Relaxed structures: P-6m2 GaSe(0001) on P-3m1 ZrSe2(0001)

1 cell of GaSe(0001) on 1 of ZrSe2(0001), with [11-20] along [11-20]; the film is strained by +1.0% and +1.0% in the plane and −0.5% along its normal. The learned potential PET-MAD placed the film on the substrate, for up to three pairs of terminations. DFT then relaxed up to 6 Å on each side of the interface, with the rest of the substrate held and the rest of the film rigid, and the same atoms of each slab alone.

The strained slab of P-6m2 GaSe(0001) alone (8 Ga and 8 Se atoms), relaxed in r2SCAN+rVV10:
16
Lattice="3.7959 0 0 -1.898 3.2873 0 0 0 43.2" pbc="T T F"
Se 1.889 1.117 7.262
Ga -0.01 0.021 8.408
Ga -0.01 0.021 10.848
Se 1.887 1.118 11.992
Se -0.01 2.212 15.25
Ga 1.888 1.117 16.394
Ga 1.889 1.118 18.828
Se -0.009 2.214 19.971
Se 1.888 1.118 23.227
Ga -0.01 0.022 24.369
Ga -0.011 0.022 26.803
Se 1.887 1.118 27.945
Se -0.01 2.212 31.203
Ga 1.889 1.116 32.348
Ga 1.886 1.119 34.791
Se -0.011 2.216 35.938

The interface (8 Ga, 16 Se and 4 Zr atoms), relaxed in r2SCAN+rVV10:
28
Lattice="3.7959 0 0 -1.898 3.2873 0 0 0 67.2" pbc="T T F"
Se 1.899 1.095 6.926
Zr 1.893 3.279 8.488
Se -0.002 2.193 10.045
Se 1.898 1.096 13.064
Zr 0 0 14.632
Se 0 2.192 16.199
Se 1.898 1.096 19.256
Zr 0 0 20.824
Se 0 2.192 22.392
Se 1.885 1.083 25.404
Zr 1.885 3.273 26.969
Se -0.014 2.179 28.533
Se 1.881 1.075 31.622
Ga 1.881 3.266 32.759
Ga 1.879 3.264 35.192
Se 1.88 1.073 36.332
Se 1.879 3.264 39.588
Ga -0.019 2.168 40.731
Ga -0.02 2.169 43.164
Se 1.878 3.264 44.306
Se 1.879 1.071 47.564
Ga 1.879 3.263 48.708
Ga 1.879 3.264 51.142
Se 1.88 1.073 52.285
Se 1.879 3.264 55.541
Ga -0.018 2.168 56.687
Ga -0.021 2.171 59.129
Se 1.878 3.268 60.275

The strained slab of P-6m2 GaSe(0001) alone (8 Ga and 8 Se atoms), relaxed in r2SCAN+rVV10:
16
Lattice="3.7959 0 0 -1.898 3.2873 0 0 0 43.2" pbc="T T F"
Se 1.876 1.073 7.262
Ga 1.875 3.265 8.408
Ga 1.877 3.261 10.851
Se 1.877 1.07 11.995
Se 1.876 3.261 15.252
Ga -0.022 2.165 16.394
Ga -0.022 2.166 18.828
Se 1.876 3.261 19.97
Se 1.876 1.068 23.228
Ga 1.876 3.26 24.372
Ga 1.877 3.261 26.805
Se 1.877 1.07 27.948
Se 1.876 3.261 31.204
Ga -0.021 2.165 32.35
Ga -0.024 2.168 34.792
Se 1.875 3.264 35.938
